Relaxed surfaces of LiSi2P3 (Cmc21)

Miller indices refer to the conventional cell with roughly a = 11.4 Å, b = 6.6 Å, c = 6.2 Å. A slab's termination, or an adsorbate's site, needn't be the most stable one. Unless it was free, the lattice is the bulk crystal's, which may come from another functional.

A (110) slab with H added as an adsorbate (HLi4P12Si8, net moment 1 μB), relaxed in r2SCAN with the first 12 atoms held:
25
Lattice="6.108 0 0 0 6.5679 0 0 0 23.7335" pbc="T T F"
P 0.812 1.358 5.745
P 3.675 5.515 5.936
Li 0.065 5.562 5.899
Si 2.776 0.855 6.44
P 3.935 2.318 7.586
Si 0.109 2.072 7.723
Si 3.068 4.401 7.75
P 0.789 4.241 7.896
P 0.715 0.978 9.542
Si 0.032 5.462 9.645
Li 3.138 1.16 9.677
P 3.851 5.361 9.657
Li 0.058 2.195 11.507
P 0.783 4.532 11.57
Si 3.062 4.453 11.596
P 3.776 2.377 11.719
P 3.832 5.647 13.363
P 0.802 1.051 13.513
Si 3.079 1.22 13.469
Si 0.02 5.492 13.488
Si 6.076 2.246 15.235
P 0.53 4.402 15.336
P 3.838 2.038 15.402
Li 3.029 4.454 15.46
H 0.477 1.721 16.533

A (110) slab with H added as an adsorbate (HLi4P12Si8, net moment 0.3 μB), relaxed in r2SCAN with the first 12 atoms held:
25
Lattice="6.108 0 0 0 6.5679 0 0 0 23.7335" pbc="T T F"
P 0.812 1.358 5.745
P 3.675 5.515 5.936
Li 0.065 5.562 5.899
Si 2.776 0.855 6.44
P 3.935 2.318 7.586
Si 0.109 2.072 7.723
Si 3.068 4.401 7.75
P 0.789 4.241 7.896
P 0.715 0.978 9.542
Si 0.032 5.462 9.645
Li 3.138 1.16 9.677
P 3.851 5.361 9.657
Li 6.059 2.157 11.391
P 0.655 4.507 11.58
Si 2.935 4.588 11.599
P 3.878 2.645 12.331
Si 5.862 5.547 13.398
P 3.556 5.736 13.416
P 0.532 1.061 13.501
Si 2.731 1.215 13.647
Si 5.262 2.626 14.288
P 0.138 4.362 15.199
Li 2.598 4.356 15.334
P 3.514 2.008 15.595
H 3.917 0.893 16.37
